Relaxed structures from a DFT study of the reaction HfCl4 → HfCl3* + Cl* (dissociative adsorption) on bare anatase TiO2(101)

They can include metastable forms and reference structures, such as a clean host or a free molecule. Learned potentials proposed many of the starting structures, and made any amorphous part.

A slab (96 O and 48 Ti atoms), relaxed in r2SCAN+rVV10 with the first 36 atoms held:
144
Lattice="11.3252 0 0 0 10.2475 0 0 0 30" pbc="T T F"
O 3.773 1.525 6
O 7.548 1.525 6
O 11.323 1.525 6
O 1.885 6.649 6
O 5.661 6.649 6
O 9.436 6.649 6
O 1.886 3.627 6.66
O 5.661 3.627 6.66
O 9.436 3.627 6.66
O 3.773 8.751 6.66
O 7.548 8.751 6.66
O 11.323 8.751 6.66
Ti 3.774 3.12 6.878
Ti 7.549 3.12 6.878
Ti 11.324 3.12 6.878
Ti 1.886 8.243 6.878
Ti 5.661 8.243 6.878
Ti 9.436 8.243 6.878
Ti 3.773 0.345 7.408
Ti 7.548 0.345 7.408
Ti 11.323 0.345 7.408
O 3.773 5.083 7.402
O 7.548 5.083 7.402
O 11.323 5.083 7.402
Ti 1.885 5.469 7.408
Ti 5.66 5.469 7.408
Ti 9.435 5.469 7.408
O 1.886 10.207 7.402
O 5.661 10.207 7.402
O 9.436 10.207 7.402
O 3.773 2.171 8.378
O 7.549 2.171 8.378
O 11.324 2.171 8.378
O 1.886 7.295 8.378
O 5.661 7.295 8.378
O 9.436 7.295 8.378
O 1.886 5.039 9.451
O 5.661 5.039 9.451
O 9.436 5.039 9.451
O 3.773 10.163 9.451
O 7.548 10.163 9.452
O 11.324 10.163 9.451
Ti 3.773 1.668 10.322
Ti 7.549 1.667 10.322
Ti 11.323 1.667 10.322
Ti 1.887 6.792 10.322
Ti 5.661 6.791 10.322
Ti 9.437 6.791 10.322
O 1.886 2.068 10.371
O 5.661 2.068 10.371
O 9.436 2.068 10.371
O 3.774 7.192 10.371
O 7.549 7.192 10.371
O 11.324 7.192 10.371
O 3.774 3.563 10.944
O 7.549 3.564 10.944
O 11.324 3.564 10.944
O 1.886 8.687 10.943
O 5.661 8.688 10.944
O 9.436 8.687 10.944
Ti 1.885 3.949 10.991
Ti 5.661 3.95 10.991
Ti 9.436 3.95 10.991
Ti 3.773 9.074 10.991
Ti 7.548 9.073 10.991
Ti 11.323 9.073 10.991
O 3.773 0.606 11.845
O 7.549 0.607 11.846
O 11.324 0.606 11.845
O 1.886 5.73 11.845
O 5.661 5.73 11.845
O 9.436 5.73 11.845
O 1.886 3.524 12.96
O 5.662 3.524 12.96
O 9.436 3.524 12.961
O 3.773 8.648 12.96
O 7.548 8.647 12.96
O 11.324 8.648 12.96
Ti 3.772 0.181 13.814
Ti 7.547 0.184 13.813
Ti 11.323 0.182 13.814
Ti 1.887 5.306 13.814
Ti 5.663 5.307 13.814
Ti 9.437 5.305 13.815
O 1.886 0.569 13.861
O 5.661 0.569 13.861
O 9.437 0.569 13.861
O 3.774 5.693 13.861
O 7.549 5.692 13.861
O 11.324 5.692 13.861
O -0.001 2.063 14.437
O 3.774 2.063 14.437
O 7.548 2.063 14.437
O 1.886 7.187 14.437
O 5.661 7.187 14.437
O 9.436 7.187 14.437
Ti 1.885 2.464 14.484
Ti 5.659 2.465 14.484
Ti 9.435 2.463 14.484
Ti 3.773 7.586 14.484
Ti 7.549 7.589 14.484
Ti 11.323 7.588 14.484
O 1.886 4.217 15.352
O 5.661 4.217 15.352
O 9.436 4.217 15.352
O 3.773 9.34 15.352
O 7.549 9.34 15.351
O 11.323 9.34 15.352
O 1.886 1.964 16.432
O 5.662 1.964 16.432
O 9.437 1.964 16.431
O 3.774 7.087 16.431
O 7.549 7.088 16.431
O 11.324 7.088 16.431
Ti 1.887 3.793 17.395
Ti 5.662 3.793 17.396
Ti 9.437 3.793 17.396
O 3.774 4.183 17.39
O 7.549 4.183 17.389
O 11.324 4.183 17.39
Ti -0.001 8.917 17.395
Ti 3.774 8.917 17.395
Ti 7.549 8.917 17.395
O 1.886 9.307 17.389
O 5.662 9.307 17.389
O 9.436 9.307 17.389
Ti 1.886 1.016 17.932
Ti 5.662 1.016 17.932
Ti 9.436 1.016 17.931
Ti -0.001 6.14 17.931
Ti 3.774 6.14 17.931
Ti 7.549 6.14 17.932
O 3.774 0.511 18.155
O 7.549 0.511 18.155
O 11.324 0.511 18.155
O 1.886 5.635 18.155
O 5.662 5.635 18.155
O 9.436 5.635 18.155
O 1.887 2.617 18.804
O 5.662 2.617 18.805
O 9.436 2.617 18.804
O 3.774 7.741 18.804
O 7.549 7.741 18.804
O 11.324 7.741 18.804

A slab (4 Cl, 1 Hf, 96 O and 48 Ti atoms), relaxed in r2SCAN+rVV10 with the first 36 atoms held:
149
Lattice="11.3252 0 0 0 10.2475 0 0 0 30" pbc="T T F"
O 3.773 1.525 6
O 7.548 1.525 6
O 11.323 1.525 6
O 1.885 6.649 6
O 5.661 6.649 6
O 9.436 6.649 6
O 1.886 3.627 6.66
O 5.661 3.627 6.66
O 9.436 3.627 6.66
O 3.773 8.751 6.66
O 7.548 8.751 6.66
O 11.323 8.751 6.66
Ti 3.774 3.12 6.878
Ti 7.549 3.12 6.878
Ti 11.324 3.12 6.878
Ti 1.886 8.243 6.878
Ti 5.661 8.243 6.878
Ti 9.436 8.243 6.878
Ti 3.773 0.345 7.408
Ti 7.548 0.345 7.408
Ti 11.323 0.345 7.408
O 3.773 5.083 7.402
O 7.548 5.083 7.402
O 11.323 5.083 7.402
Ti 1.885 5.469 7.408
Ti 5.66 5.469 7.408
Ti 9.435 5.469 7.408
O 1.886 10.207 7.402
O 5.661 10.207 7.402
O 9.436 10.207 7.402
O 3.773 2.171 8.378
O 7.549 2.171 8.378
O 11.324 2.171 8.378
O 1.886 7.295 8.378
O 5.661 7.295 8.378
O 9.436 7.295 8.378
O 3.772 10.166 9.449
O 7.55 10.166 9.449
O 1.886 5.038 9.457
O 5.661 5.04 9.451
O 9.436 5.038 9.458
O 11.324 10.164 9.462
Ti 3.774 1.674 10.319
Ti 7.548 1.673 10.319
Ti 11.323 1.656 10.318
Ti 1.885 6.79 10.312
Ti 5.661 6.797 10.319
Ti 9.439 6.789 10.312
O 1.885 2.07 10.372
O 5.661 2.074 10.37
O 9.437 2.07 10.372
O 3.771 7.193 10.37
O 7.551 7.193 10.37
O 11.324 7.192 10.376
O 11.324 3.565 10.944
O 1.884 8.688 10.943
O 5.661 8.69 10.939
O 9.438 8.688 10.943
O 3.772 3.564 10.952
O 7.55 3.565 10.952
Ti 1.88 3.939 11.008
Ti 9.441 3.939 11.009
Ti 5.661 3.955 10.995
Ti 3.77 9.075 10.988
Ti 7.551 9.073 10.988
Ti 11.323 9.068 11.026
O 3.772 0.614 11.84
O 7.551 0.614 11.84
O 1.88 5.735 11.846
O 5.661 5.741 11.84
O 9.442 5.734 11.846
O 11.323 0.618 11.854
O 1.868 3.528 12.98
O 5.662 3.548 12.964
O 9.454 3.528 12.981
O 3.767 8.665 12.953
O 7.555 8.665 12.952
O 11.324 8.661 12.983
Ti 3.778 0.207 13.802
Ti 7.543 0.209 13.801
Ti 11.323 0.193 13.815
Ti 1.884 5.33 13.78
Ti 5.663 5.334 13.809
Ti 9.439 5.329 13.782
O 3.772 5.719 13.848
O 7.55 5.718 13.849
O 1.884 0.599 13.872
O 5.661 0.588 13.861
O 9.438 0.6 13.873
O 11.324 5.707 13.886
O 3.782 2.084 14.418
O 7.541 2.084 14.419
O 1.885 7.203 14.448
O 5.662 7.214 14.415
O 9.437 7.203 14.448
O -0.001 2.072 14.53
Ti 1.889 2.46 14.537
Ti 5.659 2.493 14.491
Ti 9.43 2.459 14.538
Ti 3.77 7.606 14.476
Ti 7.551 7.609 14.477
Ti 11.323 7.591 14.558
O 1.917 4.26 15.343
O 9.405 4.261 15.343
O 3.769 9.368 15.338
O 7.553 9.368 15.337
O 5.661 4.256 15.356
O 11.324 9.379 15.351
O 5.662 2.02 16.433
O 3.809 7.135 16.424
O 7.515 7.135 16.425
O 2.016 2.056 16.495
O 9.308 2.056 16.495
O 11.323 7.177 16.491
O 11.324 4.368 17.205
Ti 1.859 3.922 17.281
Ti 9.468 3.923 17.282
Ti 5.663 3.842 17.402
O 3.764 4.217 17.434
O 7.558 4.217 17.433
Ti 3.797 8.956 17.37
Ti 7.524 8.956 17.37
Ti 11.324 8.966 17.365
O 5.661 9.345 17.362
O 1.895 9.406 17.371
O 9.427 9.406 17.371
Ti 5.661 1.077 17.936
Ti 3.783 6.194 17.935
Ti 7.539 6.194 17.935
O 11.324 0.652 17.98
Ti 1.926 0.997 18.001
Ti 9.397 0.997 18.001
O 3.803 0.568 18.13
O 7.52 0.568 18.13
O 1.909 5.734 18.074
O 9.413 5.733 18.076
Ti -0.001 6.211 18.107
O 5.661 5.68 18.159
O 5.662 2.667 18.81
O 1.523 2.797 18.798
O 9.8 2.798 18.798
O 3.773 7.807 18.788
O 7.548 7.807 18.788
O 11.324 7.883 18.829
Hf -0.001 2.435 20.148
Cl 0.002 4.993 20.328
Cl 1.698 0.534 20.425
Cl 9.624 0.534 20.424
Cl 11.323 2.636 22.478

A slab (4 Cl, 1 Hf, 96 O and 48 Ti atoms), relaxed in r2SCAN+rVV10 with the first 36 atoms held:
149
Lattice="11.3252 0 0 0 10.2475 0 0 0 30" pbc="T T F"
O 3.773 1.525 6
O 7.548 1.525 6
O 11.323 1.525 6
O 1.886 6.649 6
O 5.661 6.649 6
O 9.436 6.649 6
O 1.886 3.627 6.66
O 5.661 3.627 6.66
O 9.436 3.627 6.66
O 3.773 8.751 6.66
O 7.548 8.751 6.66
O 11.323 8.751 6.66
Ti 3.774 3.12 6.878
Ti 7.549 3.12 6.878
Ti 11.324 3.12 6.878
Ti 1.886 8.243 6.878
Ti 5.661 8.243 6.878
Ti 9.436 8.243 6.878
Ti 3.773 0.345 7.408
Ti 7.548 0.345 7.408
Ti 11.323 0.345 7.408
O 3.773 5.083 7.402
O 7.548 5.083 7.402
O 11.324 5.083 7.402
Ti 1.885 5.469 7.408
Ti 5.66 5.469 7.408
Ti 9.435 5.469 7.408
O 1.886 10.207 7.402
O 5.661 10.207 7.402
O 9.436 10.207 7.402
O 3.774 2.171 8.378
O 7.549 2.171 8.378
O 11.324 2.171 8.378
O 1.886 7.295 8.378
O 5.661 7.295 8.378
O 9.436 7.295 8.378
O 3.772 10.166 9.449
O 7.55 10.166 9.449
O 1.886 5.039 9.457
O 5.661 5.04 9.451
O 9.436 5.039 9.457
O 11.324 10.164 9.462
Ti 3.774 1.675 10.319
Ti 7.548 1.674 10.319
Ti 11.323 1.657 10.318
Ti 1.885 6.791 10.312
Ti 5.661 6.798 10.319
Ti 9.439 6.79 10.312
O 1.885 2.071 10.371
O 5.661 2.075 10.369
O 9.437 2.071 10.371
O 3.771 7.194 10.369
O 7.551 7.194 10.369
O 11.324 7.193 10.375
O 11.324 3.565 10.944
O 1.884 8.688 10.943
O 5.661 8.69 10.94
O 9.438 8.689 10.943
O 3.772 3.565 10.953
O 7.55 3.565 10.952
Ti 1.881 3.94 11.007
Ti 9.441 3.94 11.008
Ti 5.661 3.956 10.994
Ti 3.77 9.075 10.988
Ti 7.552 9.074 10.988
Ti 11.323 9.069 11.024
O 3.772 0.614 11.839
O 7.551 0.614 11.84
O 1.88 5.735 11.846
O 5.661 5.741 11.839
O 9.442 5.735 11.846
O 11.323 0.618 11.854
O 1.868 3.529 12.98
O 5.662 3.549 12.964
O 9.454 3.528 12.981
O 3.767 8.665 12.953
O 7.555 8.665 12.952
O 11.324 8.661 12.983
Ti 3.777 0.206 13.802
Ti 7.543 0.209 13.801
Ti 11.323 0.193 13.815
Ti 1.884 5.33 13.781
Ti 5.663 5.334 13.81
Ti 9.439 5.329 13.782
O 3.772 5.719 13.847
O 7.55 5.718 13.848
O 1.884 0.599 13.872
O 5.661 0.588 13.86
O 9.438 0.6 13.872
O 11.324 5.708 13.884
O 3.782 2.084 14.419
O 7.541 2.084 14.419
O 1.885 7.203 14.449
O 5.661 7.214 14.416
O 9.437 7.203 14.449
O -0.001 2.071 14.53
Ti 1.889 2.46 14.536
Ti 5.659 2.493 14.49
Ti 9.43 2.459 14.537
Ti 3.77 7.606 14.476
Ti 7.552 7.608 14.477
Ti 11.323 7.591 14.556
O 1.917 4.26 15.343
O 9.405 4.261 15.343
O 3.769 9.368 15.338
O 7.553 9.368 15.337
O 5.66 4.256 15.356
O 11.323 9.379 15.351
O 5.661 2.02 16.433
O 3.808 7.135 16.424
O 7.515 7.135 16.425
O 2.015 2.056 16.495
O 9.308 2.056 16.495
O 11.323 7.176 16.491
O 11.324 4.368 17.205
Ti 1.859 3.922 17.281
Ti 9.467 3.923 17.282
Ti 5.663 3.842 17.402
O 3.764 4.217 17.434
O 7.558 4.217 17.433
Ti 3.797 8.956 17.369
Ti 7.524 8.956 17.37
Ti 11.324 8.965 17.365
O 5.661 9.345 17.362
O 1.895 9.406 17.371
O 9.427 9.406 17.371
Ti 5.661 1.076 17.936
Ti 3.783 6.194 17.935
Ti 7.539 6.194 17.935
O 11.324 0.652 17.98
Ti 1.925 0.997 18
Ti 9.397 0.997 18
O 3.802 0.567 18.129
O 7.52 0.568 18.129
O 1.909 5.734 18.074
O 9.413 5.733 18.077
Ti -0.001 6.21 18.106
O 5.661 5.68 18.159
O 5.662 2.667 18.81
O 1.523 2.797 18.797
O 9.8 2.798 18.798
O 3.773 7.806 18.787
O 7.547 7.807 18.788
O 11.324 7.883 18.829
Hf -0.001 2.434 20.148
Cl 0.003 4.992 20.328
Cl 1.698 0.534 20.425
Cl 9.624 0.534 20.424
Cl 11.323 2.636 22.478

A slab (4 Cl, 1 Hf, 96 O and 48 Ti atoms), relaxed in r2SCAN+rVV10 with the first 36 atoms held:
149
Lattice="11.3252 0 0 0 10.2475 0 0 0 30" pbc="T T F"
O 3.773 1.525 6
O 7.548 1.525 6
O 11.323 1.525 6
O 1.885 6.649 6
O 5.661 6.649 6
O 9.436 6.649 6
O 1.886 3.627 6.66
O 5.661 3.627 6.66
O 9.436 3.627 6.66
O 3.773 8.751 6.66
O 7.548 8.751 6.66
O 11.323 8.751 6.66
Ti 3.774 3.12 6.878
Ti 7.549 3.12 6.878
Ti 11.324 3.12 6.878
Ti 1.886 8.243 6.878
Ti 5.661 8.243 6.878
Ti 9.436 8.243 6.878
Ti 3.773 0.345 7.408
Ti 7.548 0.345 7.408
Ti 11.323 0.345 7.408
O 3.773 5.083 7.402
O 7.548 5.083 7.402
O 11.323 5.083 7.402
Ti 1.885 5.469 7.408
Ti 5.66 5.469 7.408
Ti 9.435 5.469 7.408
O 1.886 10.207 7.402
O 5.661 10.207 7.402
O 9.436 10.207 7.402
O 3.773 2.171 8.378
O 7.549 2.171 8.378
O 11.324 2.171 8.378
O 1.886 7.295 8.378
O 5.661 7.295 8.378
O 9.436 7.295 8.378
O 1.885 5.048 9.448
O 5.662 5.046 9.448
O 9.435 5.042 9.454
O 0 10.158 9.462
O 3.772 10.157 9.463
O 7.549 10.161 9.453
Ti 3.776 1.638 10.313
Ti -0.001 1.659 10.322
Ti 7.544 1.671 10.321
Ti 1.886 6.81 10.309
Ti 5.66 6.8 10.317
Ti 9.439 6.793 10.309
O 1.887 2.065 10.372
O 5.659 2.067 10.371
O 9.436 2.064 10.372
O 3.772 7.198 10.373
O 7.553 7.196 10.372
O 11.322 7.198 10.372
O 3.772 3.568 10.933
O 7.548 3.563 10.934
O 11.323 3.563 10.927
Ti 1.892 3.94 10.974
Ti 5.651 3.948 10.985
Ti 9.438 3.933 10.998
O 1.883 8.688 10.963
O 5.664 8.688 10.956
O 9.438 8.689 10.957
Ti 7.551 9.076 10.996
Ti 11.32 9.077 11.021
Ti 3.775 9.06 11.056
O 3.777 0.61 11.849
O 7.548 0.611 11.845
O 1.888 5.75 11.84
O 5.653 5.745 11.84
O 9.447 5.735 11.844
O 11.319 0.609 11.854
O 1.864 3.557 12.934
O 5.672 3.553 12.942
O 9.442 3.529 12.963
O -0.001 8.651 13.005
O 3.77 8.652 13.001
O 7.552 8.659 12.968
Ti 3.781 0.14 13.81
Ti 7.538 0.201 13.812
Ti 11.321 0.183 13.833
Ti 5.658 5.344 13.793
Ti 9.445 5.336 13.764
Ti 1.888 5.376 13.756
O 1.884 0.579 13.854
O 5.661 0.568 13.868
O 9.436 0.583 13.867
O -0.001 5.729 13.88
O 3.771 5.726 13.882
O 7.555 5.724 13.852
O 3.778 2.096 14.349
O 7.541 2.077 14.42
Ti 1.905 2.456 14.418
O 0 2.072 14.464
Ti 9.435 2.447 14.51
Ti 5.645 2.481 14.457
O 1.879 7.201 14.501
O 5.665 7.205 14.462
O 9.44 7.201 14.468
Ti 7.553 7.603 14.491
Ti 11.317 7.613 14.569
Ti 3.779 7.567 14.677
O 5.668 4.241 15.325
O 9.44 4.246 15.323
O 1.896 4.251 15.309
O 3.766 9.393 15.387
O 7.563 9.371 15.36
O 11.318 9.387 15.388
O 2.001 2.03 16.369
O 5.597 2.006 16.397
O 7.544 7.149 16.442
O 9.366 2.011 16.47
O 3.799 7.152 16.531
O 11.291 7.183 16.548
Ti 9.435 3.907 17.242
Ti 1.909 3.964 17.201
Ti 5.652 3.869 17.34
O 0.01 4.284 17.281
O 3.766 4.244 17.373
O 7.558 4.225 17.359
Ti 3.791 8.852 17.408
Ti 7.506 8.95 17.378
O 5.657 9.329 17.422
O 1.868 9.379 17.397
O 9.468 9.438 17.444
Ti 0.009 8.927 17.455
Ti 1.984 1.03 17.817
Ti 5.609 1.098 17.917
Ti 7.545 6.191 17.948
Ti 9.314 1.006 18.02
O 1.875 5.716 18.048
O 7.498 0.596 18.091
O 5.693 5.689 18.12
O 9.422 5.697 18.098
Ti 11.318 6.17 18.103
O 3.774 0.577 18.167
O 0.085 0.733 18.282
Ti 3.784 6.09 18.402
O 1.72 2.686 18.768
O 5.67 2.691 18.761
O 9.653 2.801 18.768
O 7.566 7.807 18.797
O 0.009 7.828 18.892
O 3.754 7.845 18.9
Hf 0.039 2.378 19.851
Cl 11.311 4.765 20.446
Cl 3.731 5.192 20.432
Cl 9.535 0.631 20.478
Cl 1.16 1.582 21.74

A slab (4 Cl, 1 Hf, 96 O and 48 Ti atoms), relaxed in r2SCAN+rVV10 with the first 36 atoms held:
149
Lattice="11.3252 0 0 0 10.2475 0 0 0 30" pbc="T T F"
O 3.773 1.525 6
O 7.548 1.525 6
O 11.323 1.525 6
O 1.885 6.649 6
O 5.661 6.649 6
O 9.436 6.649 6
O 1.886 3.627 6.66
O 5.661 3.627 6.66
O 9.436 3.627 6.66
O 3.773 8.751 6.66
O 7.548 8.751 6.66
O 11.323 8.751 6.66
Ti 3.774 3.12 6.878
Ti 7.549 3.12 6.878
Ti 11.324 3.12 6.878
Ti 1.886 8.243 6.878
Ti 5.661 8.243 6.878
Ti 9.436 8.243 6.878
Ti 3.773 0.345 7.408
Ti 7.548 0.345 7.408
Ti 11.323 0.345 7.408
O 3.773 5.083 7.402
O 7.548 5.083 7.402
O 11.323 5.083 7.402
Ti 1.885 5.469 7.408
Ti 5.66 5.469 7.408
Ti 9.435 5.469 7.408
O 1.886 10.207 7.402
O 5.661 10.207 7.402
O 9.436 10.207 7.402
O 3.773 2.171 8.378
O 7.549 2.171 8.378
O 11.324 2.171 8.378
O 1.886 7.295 8.378
O 5.661 7.295 8.378
O 9.436 7.295 8.378
O 7.549 10.165 9.449
O 1.886 5.037 9.456
O 5.659 5.043 9.45
O 9.438 5.043 9.45
O -0.001 10.162 9.462
O 3.773 10.162 9.462
Ti 3.776 1.66 10.32
Ti 7.549 1.674 10.32
Ti 11.321 1.659 10.319
Ti 1.887 6.79 10.301
Ti 5.661 6.8 10.317
Ti 9.438 6.799 10.318
O 1.886 2.067 10.371
O 5.66 2.07 10.372
O 9.438 2.07 10.372
O 0.002 7.196 10.374
O 3.77 7.196 10.373
O 7.549 7.199 10.367
O 0 3.564 10.942
O 3.772 3.564 10.942
O 7.548 3.567 10.943
O 5.659 8.691 10.95
O 9.438 8.691 10.95
Ti 1.885 3.927 11.01
Ti 5.658 3.952 10.992
Ti 9.439 3.952 10.992
O 1.886 8.685 10.955
Ti 0.002 9.069 11.021
Ti 3.769 9.07 11.021
Ti 7.548 9.077 10.992
O 7.549 0.615 11.838
O 1.886 5.732 11.838
O 5.659 5.744 11.839
O 9.438 5.744 11.839
O 0.01 0.615 11.855
O 3.762 0.615 11.855
O 1.886 3.525 12.989
O 5.647 3.548 12.954
O 9.45 3.548 12.954
O 3.775 8.661 12.986
O 7.549 8.666 12.961
O 11.323 8.661 12.986
Ti 1.887 5.338 13.74
Ti 3.782 0.192 13.815
Ti 7.548 0.214 13.808
Ti 11.316 0.193 13.814
Ti 5.66 5.346 13.801
Ti 9.44 5.345 13.802
O 7.549 5.738 13.844
O 1.886 0.593 13.902
O 5.657 0.597 13.857
O 9.441 0.598 13.856
O 0.002 5.721 13.86
O 3.77 5.721 13.86
O 7.549 2.095 14.4
O 1.886 7.211 14.427
O 0 2.079 14.474
O 3.773 2.08 14.473
Ti 5.658 2.492 14.48
Ti 9.436 2.49 14.48
O 5.655 7.207 14.471
O 9.443 7.207 14.472
Ti 0.008 7.595 14.55
Ti 3.764 7.594 14.55
Ti 7.549 7.618 14.49
Ti 1.885 2.438 14.566
O 1.887 4.29 15.338
O 5.665 4.261 15.332
O 9.432 4.261 15.332
O 7.549 9.393 15.341
O 3.781 9.369 15.36
O 11.317 9.37 15.36
O 5.711 2.043 16.421
O 9.388 2.042 16.421
O 7.549 7.171 16.425
O 0.085 7.133 16.497
O 3.688 7.133 16.497
O 1.887 2.092 16.563
Ti 1.887 3.848 17.173
Ti 5.648 3.884 17.356
Ti 9.451 3.885 17.356
O 0.021 4.301 17.356
O 3.752 4.3 17.357
O 7.549 4.262 17.394
Ti 3.791 9.012 17.376
Ti 7.549 8.995 17.396
Ti 11.307 9.012 17.377
O 5.669 9.382 17.37
O 9.43 9.383 17.37
O 1.887 9.466 17.404
Ti 5.675 1.111 17.935
Ti 9.424 1.111 17.934
Ti 7.549 6.221 17.917
O 3.811 0.63 18.09
O 11.287 0.63 18.091
O 5.667 5.745 18.078
O 9.431 5.746 18.077
Ti 3.805 6.234 18.083
Ti 11.292 6.234 18.082
O 7.549 0.582 18.18
Ti 1.887 0.947 18.283
O 1.887 5.593 18.47
O 5.628 2.726 18.779
O 9.472 2.727 18.779
O 7.549 7.816 18.8
O 3.789 7.895 18.822
O 11.31 7.895 18.821
O 1.886 2.875 18.96
Hf 1.885 4.286 20.288
Cl 1.887 0.223 20.397
Cl 4.017 5.326 20.593
Cl 11.079 5.328 20.592
Cl 1.881 3.174 22.325

A slab (4 Cl, 1 Hf, 96 O and 48 Ti atoms), relaxed in r2SCAN+rVV10 with the first 36 atoms held:
149
Lattice="11.3252 0 0 0 10.2475 0 0 0 30" pbc="T T F"
O 3.773 1.525 6
O 7.548 1.525 6
O 11.323 1.525 6
O 1.886 6.649 6
O 5.661 6.649 6
O 9.436 6.649 6
O 1.886 3.627 6.66
O 5.661 3.627 6.66
O 9.436 3.627 6.66
O 3.773 8.751 6.66
O 7.548 8.751 6.66
O 11.323 8.751 6.66
Ti 3.774 3.12 6.878
Ti 7.549 3.12 6.878
Ti 11.324 3.12 6.878
Ti 1.886 8.243 6.878
Ti 5.661 8.243 6.878
Ti 9.436 8.243 6.878
Ti 3.773 0.345 7.408
Ti 7.548 0.345 7.408
Ti 11.323 0.345 7.408
O 3.773 5.083 7.402
O 7.548 5.083 7.402
O 11.324 5.083 7.402
Ti 1.885 5.469 7.408
Ti 5.66 5.469 7.408
Ti 9.435 5.469 7.408
O 1.886 10.207 7.402
O 5.661 10.207 7.402
O 9.436 10.207 7.402
O 3.774 2.171 8.378
O 7.549 2.171 8.378
O 11.324 2.171 8.378
O 1.886 7.295 8.378
O 5.661 7.295 8.378
O 9.436 7.295 8.378
O 1.885 5.048 9.448
O 5.663 5.046 9.449
O 9.435 5.043 9.454
O -0.001 10.158 9.462
O 3.772 10.157 9.464
O 7.549 10.162 9.453
Ti 3.776 1.639 10.313
Ti -0.001 1.66 10.322
Ti 7.544 1.671 10.32
Ti 1.886 6.811 10.309
Ti 5.66 6.801 10.317
Ti 9.439 6.794 10.309
O 1.887 2.066 10.372
O 5.659 2.068 10.37
O 9.436 2.064 10.372
O 3.772 7.199 10.373
O 7.552 7.197 10.372
O 11.322 7.199 10.372
O 3.772 3.568 10.933
O 7.549 3.564 10.934
O 11.323 3.563 10.927
Ti 1.892 3.941 10.974
Ti 5.652 3.949 10.985
Ti 9.438 3.934 10.997
O 1.883 8.688 10.963
O 5.664 8.689 10.957
O 9.438 8.689 10.957
Ti 7.551 9.076 10.996
Ti 11.321 9.077 11.02
Ti 3.775 9.062 11.056
O 3.777 0.611 11.849
O 7.548 0.612 11.845
O 5.654 5.746 11.84
O 9.446 5.736 11.843
O 1.887 5.75 11.84
O 11.319 0.61 11.854
O 1.865 3.557 12.935
O 5.671 3.554 12.942
O 9.443 3.531 12.964
O 0 8.651 13.005
O 3.77 8.654 13.002
O 7.552 8.66 12.969
Ti 3.781 0.142 13.81
Ti 7.538 0.203 13.812
Ti 11.321 0.185 13.833
Ti 5.659 5.345 13.793
Ti 9.445 5.337 13.764
Ti 1.887 5.377 13.756
O 1.885 0.581 13.854
O 5.661 0.569 13.868
O 9.436 0.585 13.866
O 3.771 5.727 13.882
O 7.555 5.725 13.85
O 11.324 5.73 13.879
O 3.778 2.097 14.351
O 7.541 2.078 14.419
Ti 1.904 2.458 14.419
O 0 2.072 14.465
Ti 9.435 2.448 14.51
Ti 5.644 2.482 14.457
O 1.879 7.201 14.502
O 5.665 7.206 14.462
O 9.44 7.202 14.468
Ti 7.553 7.605 14.491
Ti 11.317 7.614 14.568
Ti 3.778 7.569 14.676
O 5.667 4.243 15.326
O 9.44 4.247 15.323
O 1.895 4.252 15.309
O 3.764 9.394 15.388
O 7.564 9.373 15.361
O 11.32 9.388 15.388
O 2 2.032 16.369
O 5.6 2.007 16.398
O 7.543 7.151 16.442
O 9.367 2.013 16.471
O 3.798 7.154 16.531
O 11.292 7.184 16.548
Ti 9.436 3.909 17.242
Ti 1.911 3.965 17.202
Ti 5.653 3.871 17.34
O 0.009 4.282 17.283
O 3.766 4.244 17.372
O 7.557 4.226 17.359
Ti 3.792 8.855 17.407
Ti 7.507 8.952 17.377
O 5.659 9.33 17.423
O 1.867 9.381 17.403
O 9.469 9.44 17.445
Ti 0.009 8.927 17.454
Ti 1.984 1.033 17.818
Ti 5.61 1.099 17.917
Ti 7.544 6.193 17.947
Ti 9.314 1.008 18.022
O 1.876 5.718 18.045
O 7.499 0.597 18.094
O 5.693 5.691 18.12
O 9.42 5.698 18.094
Ti 11.317 6.169 18.103
O 3.775 0.579 18.166
O 0.085 0.74 18.282
Ti 3.784 6.093 18.401
O 1.722 2.687 18.77
O 5.669 2.692 18.761
O 9.65 2.803 18.77
O 7.567 7.809 18.797
O 0.008 7.827 18.891
O 3.754 7.848 18.899
Hf 0.038 2.384 19.85
Cl 11.31 4.777 20.441
Cl 3.728 5.195 20.431
Cl 9.544 0.632 20.482
Cl 1.151 1.619 21.756
